Relaxed structures from a DFT study of As substituting for Si at the Σ7 (321)[-111] symmetric tilt grain boundary in diamond-cubic Si

They can include metastable forms and reference structures, such as a clean host or a free molecule. Learned potentials proposed many of the starting structures, and made any amorphous part.

A periodic cell (AsSi251, charge +1), relaxed in r2SCAN:
252
Lattice="12.5729 -5.8805 0 3.1432 11.7609 0 0 0 30.6674" pbc="T T T"
Si 6.676 -1.77 0.159
Si 3.533 4.11 0.159
Si 12.963 4.11 0.16
Si 5.878 0.254 0.956
Si 2.734 6.134 0.956
Si 12.164 6.134 0.956
Si 3.556 0.43 1.093
Si 12.986 0.43 1.093
Si 9.843 6.311 1.093
Si 13.01 -3.332 1.236
Si 9.867 2.548 1.235
Si 6.723 8.428 1.234
Si 2.773 2.526 1.687
Si 12.202 2.526 1.688
Si 9.059 8.407 1.687
Si 9.79 -1.373 2.041
Si 6.647 4.507 2.04
Si 3.504 10.388 2.04
Si 12.122 -1.379 2.21
Si 8.979 4.501 2.209
Si 5.835 10.381 2.209
Si 12.252 -5.076 2.733
Si 9.109 0.805 2.733
Si 5.966 6.685 2.733
Si 6.785 0.823 2.991
Si 3.641 6.704 2.991
Si 13.071 6.704 2.991
Si 9.042 -2.964 3.617
Si 5.9 2.917 3.617
Si 2.756 8.797 3.616
Si 6.696 -2.931 3.81
Si 3.553 2.949 3.81
Si 12.982 2.949 3.811
Si 3.555 -0.886 4.369
Si 12.984 -0.885 4.37
Si 5.924 -0.824 4.441
Si 9.841 4.996 4.37
Si 2.781 5.056 4.441
Si 12.21 5.056 4.442
Si 0.432 1.224 4.995
Si 9.862 1.223 4.996
Si 6.719 7.103 4.995
Si 2.771 1.205 5.151
Si 12.2 1.206 5.153
Si 9.058 7.087 5.153
Si 12.216 -2.574 5.801
Si 9.856 -2.53 5.784
Si 9.074 3.307 5.802
Si 6.714 3.35 5.785
Si 3.571 9.232 5.783
Si 5.931 9.187 5.801
Si 9.067 -0.437 6.51
Si 5.924 5.443 6.51
Si 15.353 5.443 6.509
Si 6.709 -0.413 6.6
Si 3.566 5.467 6.599
Si 12.995 5.469 6.601
Si 9.061 -4.183 7.271
Si 3.564 1.641 7.321
Si 12.993 1.644 7.324
Si 5.919 1.696 7.27
Si 9.85 7.524 7.324
Si 2.775 7.577 7.267
Si 13.001 -2.15 7.987
Si 5.926 -2.115 8.022
Si 9.857 3.732 7.987
Si 2.781 3.762 8.016
Si 12.211 3.765 8.02
Si 6.716 9.612 7.986
Si 2.786 -0.063 8.75
Si 12.212 -0.063 8.748
Si 0.425 -0.038 8.719
Si 9.851 -0.043 8.723
Si 6.71 5.837 8.722
Si 9.071 5.819 8.75
Si 9.849 -3.756 9.44
Si 12.207 -3.828 9.428
Si 6.705 2.122 9.44
Si 9.063 2.052 9.424
Si 5.924 7.932 9.425
Si 3.566 8.003 9.436
Si 6.705 -1.68 10.201
Si 9.054 -1.685 10.248
Si 3.564 4.189 10.195
Si 5.913 4.194 10.246
Si 12.989 4.203 10.202
Si 2.764 10.073 10.234
Si 3.589 0.359 10.925
Si 13.01 0.352 10.927
Si 5.946 0.461 10.902
Si 9.868 6.239 10.927
Si 2.793 6.331 10.876
Si 12.226 6.343 10.898
Si 12.984 -3.423 11.6
Si 2.781 2.457 11.583
Si 9.831 2.455 11.599
Si 12.199 2.455 11.567
Si 6.7 8.336 11.596
Si 9.07 8.342 11.582
Si 12.159 -1.344 12.345
Si 9.02 4.538 12.342
Si 5.891 10.419 12.34
Si 9.834 -1.27 12.479
Si 6.696 4.605 12.477
Si 3.567 10.516 12.456
Si 6.735 0.924 13.083
Si 3.611 6.757 13.053
Si 13.017 6.811 13.075
Si 12.23 -5.018 13.172
Si 9.094 0.856 13.173
Si 5.965 6.734 13.167
Si 6.851 -3 13.682
Si 3.712 2.869 13.681
Si 13.1 2.882 13.678
Si 2.814 8.816 13.912
Si 9.134 -2.902 14.056
Si 5.995 2.976 14.056
Si 5.911 -0.943 14.184
Si 2.761 4.921 14.176
Si 12.188 4.949 14.178
Si 3.641 -1.653 14.454
Si 13.061 -1.658 14.457
Si 9.919 4.227 14.456
Si 13.019 -3.963 15.165
Si 9.867 1.923 15.17
Si 6.733 7.803 15.161
Si 2.753 1.778 15.494
Si 12.178 1.761 15.492
Si 9.043 7.657 15.492
Si 3.547 -0.251 16.285
Si 12.973 -0.262 16.294
Si 9.833 5.626 16.289
Si 5.87 -0.426 16.427
Si 2.72 5.452 16.414
Si 12.16 5.468 16.42
Si 8.988 -2.542 16.566
Si 5.851 3.338 16.565
As 2.709 9.236 16.575
Si 6.653 -2.522 17.025
Si 3.517 3.36 17.024
Si 12.887 3.357 17.034
Si 12.2 -4.493 17.37
Si 9.065 1.376 17.376
Si 5.936 7.269 17.37
Si 6.732 1.384 17.546
Si 9.87 -4.491 17.555
Si 3.605 7.226 17.571
Si 9.741 -0.803 18.074
Si 6.598 5.079 18.071
Si 3.472 11.011 18.156
Si 2.659 -0.824 18.328
Si 12.066 -0.826 18.33
Si 8.928 5.067 18.328
Si 12.958 -2.917 18.964
Si 9.809 2.969 18.951
Si 6.675 8.844 18.966
Si 2.732 2.938 19.146
Si 12.161 2.929 19.174
Si 9.023 8.817 19.15
Si 5.874 0.888 19.708
Si 2.719 6.772 19.73
Si 12.155 6.772 19.716
Si 3.502 0.833 19.787
Si 12.925 0.815 19.79
Si 9.786 6.708 19.787
Si 8.993 -1.219 20.339
Si 5.854 4.663 20.337
Si 15.268 4.656 20.384
Si 6.654 -1.202 20.497
Si 3.515 4.675 20.496
Si 12.931 4.683 20.509
Si 9.78 -3.302 21.149
Si 12.14 -3.346 21.131
Si 9.003 2.533 21.126
Si 6.64 2.577 21.143
Si 5.861 8.412 21.133
Si 3.501 8.453 21.162
Si 2.721 0.416 21.946
Si 9.787 0.439 21.856
Si 0.364 0.452 21.872
Si 6.647 6.319 21.858
Si 9.005 6.296 21.946
Si 12.145 0.414 21.952
Si 12.938 -1.694 22.62
Si 9.79 4.186 22.619
Si 6.653 10.068 22.619
Si 5.865 -1.64 22.669
Si 2.721 4.241 22.669
Si 12.145 4.239 22.68
Si 8.998 -3.728 23.335
Si 5.859 2.153 23.331
Si 2.711 8.03 23.344
Si 3.505 2.12 23.366
Si 12.93 2.118 23.37
Si 9.788 7.999 23.367
Si 9.004 0.045 24.07
Si 6.643 0.065 24.096
Si 3.501 5.942 24.1
Si 5.862 5.925 24.071
Si 12.928 5.947 24.1
Si 15.289 5.925 24.079
Si 12.151 -2.121 24.789
Si 9.793 -2.049 24.773
Si 6.649 3.83 24.774
Si 9.007 3.759 24.789
Si 5.866 9.64 24.788
Si 3.508 9.711 24.777
Si 2.724 1.683 25.546
Si 12.152 1.682 25.55
Si 9.01 7.563 25.547
Si 12.948 -4.191 25.597
Si 9.803 1.688 25.594
Si 6.661 7.568 25.593
Si 3.487 -0.457 26.245
Si 12.916 -0.458 26.247
Si 9.772 5.423 26.245
Si 5.845 -0.355 26.273
Si 2.701 5.524 26.275
Si 12.13 5.525 26.276
Si 6.648 -2.457 26.924
Si 9.018 -2.455 26.945
Si 3.505 3.422 26.926
Si 5.875 3.425 26.946
Si 12.935 3.423 26.926
Si 2.732 9.305 26.948
Si 9.839 -4.535 27.687
Si 6.696 1.345 27.686
Si 3.553 7.225 27.687
Si 12.164 -4.609 27.825
Si 9.021 1.271 27.823
Si 5.878 7.152 27.822
Si 2.695 -0.921 28.423
Si 12.124 -0.921 28.425
Si 8.981 4.959 28.424
Si 9.766 -0.854 28.513
Si 6.623 5.027 28.512
Si 3.48 10.907 28.514
Si 2.575 3.003 29.022
Si 12.004 3.004 29.023
Si 8.862 8.885 29.021
Si 12.865 -2.973 29.397
Si 9.722 2.907 29.395
Si 6.579 8.788 29.395
Si 3.521 0.948 29.518
Si 12.95 0.949 29.518
Si 9.807 6.829 29.517
Si 5.791 1.659 29.796
Si 2.647 7.54 29.797
Si 12.077 7.54 29.797
Si 8.984 -1.917 30.504
Si 5.841 3.963 30.503
Si 2.698 9.843 30.504

A periodic cell (AsSi251, charge +1), relaxed in r2SCAN:
252
Lattice="12.5729 -5.8805 0 3.1432 11.7609 0 0 0 30.6674" pbc="T T T"
Si 6.676 -1.772 0.156
Si 3.533 4.109 0.157
Si 12.962 4.109 0.156
Si 5.877 0.253 0.953
Si 2.733 6.133 0.952
Si 12.163 6.133 0.953
Si 3.556 0.428 1.09
Si 12.985 0.429 1.09
Si 9.842 6.31 1.09
Si 13.009 -3.333 1.232
Si 9.865 2.547 1.231
Si 6.723 8.427 1.231
Si 2.772 2.524 1.684
Si 12.201 2.525 1.684
Si 9.058 8.406 1.684
Si 9.789 -1.374 2.037
Si 6.646 4.506 2.038
Si 3.503 10.387 2.036
Si 12.12 -1.381 2.206
Si 8.977 4.5 2.206
Si 5.834 10.38 2.205
Si 12.251 -5.077 2.729
Si 9.107 0.804 2.729
Si 5.965 6.684 2.73
Si 6.783 0.822 2.988
Si 3.64 6.702 2.987
Si 13.069 6.703 2.988
Si 9.04 -2.965 3.613
Si 5.897 2.915 3.614
Si 2.753 8.796 3.61
Si 6.694 -2.932 3.808
Si 3.551 2.947 3.807
Si 12.98 2.948 3.807
Si 3.553 -0.887 4.365
Si 12.982 -0.887 4.366
Si 5.922 -0.825 4.439
Si 9.838 4.994 4.367
Si 2.779 5.054 4.436
Si 12.208 5.055 4.438
Si 0.43 1.222 4.992
Si 9.858 1.221 4.992
Si 6.717 7.102 4.992
Si 2.769 1.203 5.149
Si 12.197 1.204 5.148
Si 9.056 7.085 5.15
Si 12.214 -2.576 5.799
Si 9.854 -2.531 5.781
Si 6.711 3.349 5.782
Si 9.07 3.305 5.798
Si 3.569 9.231 5.776
Si 5.929 9.185 5.798
Si 9.063 -0.439 6.507
Si 5.922 5.441 6.507
Si 15.349 5.441 6.504
Si 6.706 -0.414 6.597
Si 3.564 5.464 6.594
Si 12.991 5.467 6.596
Si 9.058 -4.184 7.267
Si 3.563 1.64 7.321
Si 12.988 1.641 7.319
Si 5.918 1.696 7.271
Si 9.846 7.523 7.321
Si 2.77 7.574 7.256
Si 12.998 -2.153 7.985
Si 5.924 -2.117 8.019
Si 9.85 3.729 7.984
Si 2.779 3.761 8.014
Si 12.204 3.762 8.012
Si 6.713 9.61 7.983
Si 2.783 -0.065 8.749
Si 12.205 -0.066 8.742
Si 0.423 -0.037 8.713
Si 9.845 -0.045 8.72
Si 6.708 5.835 8.72
Si 9.068 5.817 8.748
Si 9.844 -3.757 9.437
Si 12.202 -3.83 9.427
Si 9.063 2.05 9.427
Si 6.702 2.119 9.443
Si 5.922 7.93 9.422
Si 3.565 8 9.421
Si 6.7 -1.682 10.199
Si 9.05 -1.687 10.246
Si 3.564 4.185 10.193
Si 5.914 4.194 10.248
Si 12.979 4.201 10.191
Si 2.752 10.066 10.215
Si 13 0.343 10.921
Si 3.578 0.356 10.927
Si 5.939 0.457 10.904
Si 9.865 6.237 10.925
Si 2.781 6.33 10.856
Si 12.223 6.342 10.895
Si 12.982 -3.431 11.599
Si 2.778 2.458 11.585
Si 9.834 2.455 11.603
Si 12.21 2.453 11.566
Si 6.698 8.335 11.593
Si 9.068 8.34 11.581
Si 12.154 -1.352 12.347
Si 9.022 4.54 12.345
Si 5.884 10.411 12.349
Si 3.555 10.524 12.42
Si 9.828 -1.272 12.477
Si 6.692 4.607 12.481
Si 3.605 6.733 13.023
Si 6.729 0.924 13.083
Si 13.012 6.817 13.071
Si 12.223 -5.022 13.183
Si 9.09 0.855 13.172
Si 5.961 6.744 13.174
Si 6.846 -3.001 13.681
Si 3.71 2.878 13.681
Si 13.099 2.889 13.683
As 2.863 8.838 14.041
Si 9.129 -2.899 14.059
Si 5.993 2.978 14.06
Si 5.904 -0.944 14.183
Si 2.75 4.928 14.188
Si 12.202 4.958 14.187
Si 3.632 -1.653 14.467
Si 13.053 -1.663 14.461
Si 9.934 4.22 14.454
Si 13.019 -3.965 15.175
Si 9.876 1.914 15.165
Si 6.726 7.805 15.174
Si 2.755 1.777 15.493
Si 12.186 1.759 15.5
Si 9.037 7.654 15.489
Si 12.98 -0.265 16.297
Si 3.552 -0.247 16.295
Si 9.831 5.626 16.285
Si 5.874 -0.428 16.426
Si 2.728 5.453 16.426
Si 12.153 5.469 16.428
Si 8.988 -2.543 16.57
Si 5.852 3.336 16.569
Si 2.662 9.211 16.734
Si 6.651 -2.526 17.024
Si 3.516 3.358 17.025
Si 12.896 3.362 17.031
Si 12.206 -4.49 17.382
Si 9.071 1.376 17.376
Si 5.938 7.258 17.382
Si 6.738 1.382 17.544
Si 9.876 -4.491 17.555
Si 3.609 7.238 17.568
Si 9.745 -0.802 18.073
Si 6.607 5.076 18.074
Si 3.476 10.996 18.112
Si 2.658 -0.815 18.336
Si 12.07 -0.819 18.334
Si 8.933 5.061 18.327
Si 12.96 -2.909 18.963
Si 9.807 2.965 18.959
Si 6.676 8.848 18.963
Si 2.735 2.937 19.149
Si 12.152 2.933 19.17
Si 9.023 8.816 19.151
Si 5.881 0.89 19.709
Si 2.728 6.764 19.729
Si 12.159 6.773 19.715
Si 3.512 0.833 19.787
Si 12.932 0.825 19.787
Si 9.789 6.708 19.783
Si 8.997 -1.219 20.339
Si 5.857 4.661 20.339
Si 15.279 4.66 20.365
Si 6.658 -1.202 20.495
Si 3.518 4.672 20.5
Si 12.941 4.683 20.498
Si 9.785 -3.301 21.147
Si 12.145 -3.346 21.13
Si 9.002 2.533 21.131
Si 6.642 2.578 21.146
Si 5.862 8.414 21.131
Si 3.503 8.456 21.152
Si 0.366 0.448 21.865
Si 2.724 0.417 21.944
Si 9.79 0.44 21.855
Si 12.149 0.416 21.947
Si 6.649 6.32 21.856
Si 9.007 6.296 21.943
Si 12.941 -1.694 22.617
Si 9.796 4.187 22.616
Si 6.655 10.068 22.616
Si 5.868 -1.64 22.667
Si 2.723 4.239 22.671
Si 12.151 4.24 22.672
Si 9.001 -3.728 23.332
Si 5.859 2.152 23.332
Si 2.715 8.031 23.337
Si 3.506 2.118 23.368
Si 12.934 2.119 23.366
Si 9.79 7.999 23.364
Si 9.006 0.045 24.068
Si 6.645 0.065 24.094
Si 3.503 5.944 24.096
Si 5.864 5.925 24.068
Si 12.932 5.947 24.095
Si 15.292 5.926 24.073
Si 12.153 -2.12 24.786
Si 9.795 -2.049 24.771
Si 6.652 3.831 24.771
Si 9.01 3.76 24.785
Si 5.868 9.64 24.785
Si 3.51 9.712 24.773
Si 2.725 1.682 25.546
Si 12.154 1.683 25.545
Si 9.011 7.563 25.544
Si 12.949 -4.191 25.594
Si 9.805 1.688 25.591
Si 6.662 7.568 25.591
Si 3.488 -0.458 26.243
Si 12.918 -0.457 26.243
Si 9.774 5.423 26.242
Si 5.846 -0.356 26.27
Si 2.702 5.524 26.272
Si 12.132 5.525 26.271
Si 6.65 -2.458 26.922
Si 9.019 -2.455 26.943
Si 3.507 3.423 26.923
Si 5.877 3.425 26.943
Si 12.936 3.423 26.922
Si 2.733 9.305 26.944
Si 9.84 -4.536 27.683
Si 6.697 1.344 27.683
Si 3.554 7.225 27.684
Si 12.165 -4.609 27.821
Si 9.022 1.271 27.819
Si 5.879 7.152 27.819
Si 2.695 -0.922 28.421
Si 12.124 -0.921 28.421
Si 8.982 4.959 28.421
Si 9.767 -0.854 28.51
Si 6.624 5.026 28.51
Si 3.481 10.907 28.51
Si 2.576 3.003 29.019
Si 12.005 3.003 29.019
Si 8.862 8.884 29.018
Si 12.866 -2.973 29.392
Si 9.723 2.907 29.391
Si 6.58 8.787 29.392
Si 3.521 0.948 29.515
Si 12.951 0.948 29.515
Si 9.807 6.829 29.515
Si 5.791 1.659 29.793
Si 2.648 7.539 29.793
Si 12.077 7.539 29.794
Si 8.984 -1.918 30.5
Si 5.841 3.962 30.5
Si 2.698 9.843 30.5

A periodic cell (AsSi251, charge +1), relaxed in r2SCAN:
252
Lattice="12.5729 -5.8805 0 3.1432 11.7609 0 0 0 30.6674" pbc="T T T"
Si 6.677 -1.772 0.157
Si 3.533 4.109 0.157
Si 12.963 4.109 0.157
Si 5.878 0.253 0.954
Si 2.734 6.134 0.955
Si 12.164 6.134 0.954
Si 3.557 0.43 1.091
Si 12.986 0.429 1.091
Si 9.843 6.31 1.091
Si 13.01 -3.332 1.233
Si 9.866 2.548 1.233
Si 6.723 8.428 1.233
Si 2.773 2.526 1.686
Si 12.202 2.525 1.685
Si 9.059 8.406 1.685
Si 9.79 -1.374 2.039
Si 6.647 4.507 2.038
Si 3.504 10.387 2.039
Si 12.122 -1.38 2.208
Si 8.979 4.501 2.208
Si 5.835 10.381 2.207
Si 12.252 -5.076 2.731
Si 9.109 0.805 2.731
Si 5.966 6.685 2.731
Si 6.784 0.823 2.989
Si 3.641 6.704 2.99
Si 13.07 6.704 2.989
Si 9.042 -2.964 3.615
Si 5.899 2.917 3.615
Si 2.755 8.797 3.615
Si 6.695 -2.932 3.809
Si 3.553 2.95 3.809
Si 12.982 2.949 3.809
Si 3.554 -0.885 4.367
Si 12.984 -0.884 4.368
Si 5.924 -0.824 4.44
Si 9.84 4.995 4.368
Si 2.781 5.057 4.441
Si 12.21 5.056 4.44
Si 0.432 1.223 4.994
Si 9.861 1.223 4.994
Si 6.718 7.103 4.994
Si 2.771 1.206 5.15
Si 12.2 1.206 5.152
Si 9.057 7.086 5.151
Si 12.215 -2.574 5.799
Si 9.856 -2.529 5.784
Si 9.074 3.307 5.801
Si 6.713 3.351 5.783
Si 3.57 9.232 5.784
Si 5.93 9.187 5.8
Si 9.066 -0.437 6.509
Si 5.925 5.443 6.51
Si 15.352 5.444 6.509
Si 6.708 -0.413 6.598
Si 3.566 5.47 6.6
Si 12.994 5.468 6.599
Si 9.06 -4.184 7.269
Si 3.563 1.644 7.321
Si 12.993 1.645 7.324
Si 5.919 1.697 7.269
Si 9.848 7.524 7.323
Si 2.775 7.58 7.271
Si 5.924 -2.115 8.019
Si 13.001 -2.146 7.983
Si 9.857 3.731 7.987
Si 2.782 3.765 8.018
Si 12.211 3.766 8.021
Si 6.714 9.611 7.985
Si 2.784 -0.062 8.746
Si 12.211 -0.062 8.747
Si 0.424 -0.042 8.722
Si 9.85 -0.041 8.722
Si 6.71 5.838 8.723
Si 9.072 5.818 8.751
Si 9.842 -3.758 9.441
Si 12.199 -3.828 9.416
Si 6.705 2.123 9.438
Si 9.063 2.053 9.427
Si 5.922 7.933 9.426
Si 3.564 8.005 9.441
Si 6.701 -1.681 10.199
Si 9.049 -1.684 10.244
Si 3.564 4.204 10.195
Si 5.913 4.195 10.247
Si 12.989 4.197 10.203
Si 2.765 10.079 10.246
Si 3.585 0.354 10.922
Si 13.014 0.361 10.922
Si 5.943 0.461 10.897
Si 9.866 6.235 10.931
Si 2.799 6.341 10.899
Si 12.226 6.338 10.899
Si 12.992 -3.409 11.583
Si 2.786 2.459 11.57
Si 9.835 2.456 11.601
Si 12.206 2.458 11.582
Si 6.699 8.334 11.598
Si 9.068 8.34 11.581
Si 12.142 -1.343 12.325
Si 9.017 4.535 12.347
Si 5.886 10.417 12.341
Si 9.818 -1.27 12.477
Si 6.69 4.608 12.478
Si 3.562 10.474 12.483
Si 12.21 -5.033 13.095
Si 6.727 0.921 13.079
Si 3.601 6.815 13.071
Si 12.996 6.805 13.092
Si 9.086 0.859 13.172
Si 5.956 6.737 13.171
Si 6.845 -3.007 13.682
Si 3.706 2.889 13.666
Si 13.138 2.873 13.678
Si 9.127 -2.898 14.059
Si 5.99 2.973 14.057
Si 2.846 8.853 14.062
Si 5.907 -0.948 14.178
Si 12.19 4.925 14.182
Si 2.789 4.952 14.184
Si 13.083 -1.575 14.428
Si 3.639 -1.666 14.453
Si 9.918 4.219 14.459
As 13.012 -3.949 15.166
Si 9.868 1.913 15.168
Si 6.729 7.794 15.168
Si 2.802 1.786 15.5
Si 12.179 1.767 15.486
Si 9.038 7.649 15.491
Si 3.531 -0.271 16.287
Si 12.981 -0.251 16.313
Si 9.832 5.623 16.29
Si 5.861 -0.423 16.418
Si 12.154 5.439 16.423
Si 2.733 5.459 16.429
Si 8.98 -2.536 16.566
Si 5.849 3.33 16.57
Si 2.7 9.206 16.568
Si 6.641 -2.524 17.02
Si 12.94 3.345 17.025
Si 3.513 3.371 17.046
Si 9.063 1.374 17.375
Si 5.926 7.253 17.375
Si 9.856 -4.499 17.534
Si 12.193 -4.521 17.457
Si 6.729 1.377 17.548
Si 3.595 7.263 17.554
Si 9.737 -0.803 18.075
Si 6.601 5.076 18.074
Si 3.468 10.932 18.076
Si 2.647 -0.825 18.336
Si 12.061 -0.818 18.339
Si 8.928 5.056 18.326
Si 12.969 -2.896 18.975
Si 9.809 2.962 18.956
Si 6.673 8.839 18.958
Si 12.157 2.93 19.148
Si 9.019 8.813 19.148
Si 2.74 2.932 19.164
Si 5.875 0.885 19.712
Si 2.73 6.766 19.713
Si 12.16 6.765 19.71
Si 3.506 0.821 19.789
Si 12.933 0.827 19.788
Si 9.788 6.704 19.778
Si 8.993 -1.221 20.34
Si 5.855 4.658 20.339
Si 15.277 4.658 20.346
Si 6.654 -1.207 20.496
Si 3.517 4.679 20.503
Si 12.939 4.673 20.492
Si 12.139 -3.353 21.136
Si 9.78 -3.306 21.143
Si 9 2.53 21.127
Si 6.64 2.574 21.146
Si 5.859 8.411 21.127
Si 3.499 8.454 21.146
Si 0.362 0.437 21.858
Si 2.72 0.412 21.947
Si 9.789 0.438 21.855
Si 12.147 0.413 21.945
Si 6.649 6.319 21.854
Si 9.009 6.294 21.941
Si 12.94 -1.694 22.617
Si 9.795 4.184 22.613
Si 6.653 10.063 22.616
Si 5.865 -1.643 22.668
Si 2.722 4.237 22.671
Si 12.15 4.237 22.666
Si 9 -3.732 23.331
Si 5.857 2.149 23.331
Si 2.713 8.031 23.332
Si 3.504 2.116 23.367
Si 12.933 2.117 23.364
Si 9.789 7.996 23.364
Si 9.005 0.042 24.067
Si 6.644 0.062 24.094
Si 3.502 5.944 24.095
Si 5.864 5.923 24.066
Si 12.93 5.942 24.093
Si 15.291 5.922 24.07
Si 9.794 -2.052 24.77
Si 12.152 -2.124 24.786
Si 6.651 3.829 24.77
Si 9.009 3.758 24.784
Si 5.866 9.638 24.786
Si 3.508 9.709 24.771
Si 2.724 1.68 25.546
Si 12.153 1.681 25.544
Si 9.011 7.561 25.544
Si 12.948 -4.195 25.592
Si 9.804 1.686 25.59
Si 6.662 7.566 25.591
Si 3.487 -0.46 26.243
Si 12.917 -0.459 26.242
Si 9.774 5.421 26.242
Si 5.845 -0.357 26.271
Si 2.703 5.524 26.271
Si 12.132 5.523 26.27
Si 6.649 -2.459 26.922
Si 9.019 -2.457 26.942
Si 3.506 3.422 26.922
Si 5.876 3.424 26.942
Si 12.935 3.421 26.922
Si 2.733 9.304 26.943
Si 9.84 -4.538 27.683
Si 6.697 1.343 27.683
Si 3.554 7.224 27.684
Si 12.165 -4.611 27.82
Si 9.022 1.27 27.819
Si 5.879 7.15 27.82
Si 2.695 -0.922 28.422
Si 12.125 -0.922 28.421
Si 8.982 4.958 28.421
Si 9.767 -0.855 28.509
Si 6.624 5.025 28.51
Si 3.481 10.906 28.511
Si 2.576 3.003 29.02
Si 12.005 3.003 29.02
Si 8.862 8.883 29.019
Si 12.866 -2.974 29.393
Si 9.723 2.906 29.392
Si 6.58 8.786 29.393
Si 3.521 0.948 29.516
Si 12.951 0.947 29.515
Si 9.807 6.827 29.515
Si 5.791 1.658 29.794
Si 2.648 7.539 29.794
Si 12.077 7.539 29.794
Si 8.985 -1.918 30.501
Si 5.842 3.962 30.501
Si 2.698 9.843 30.502
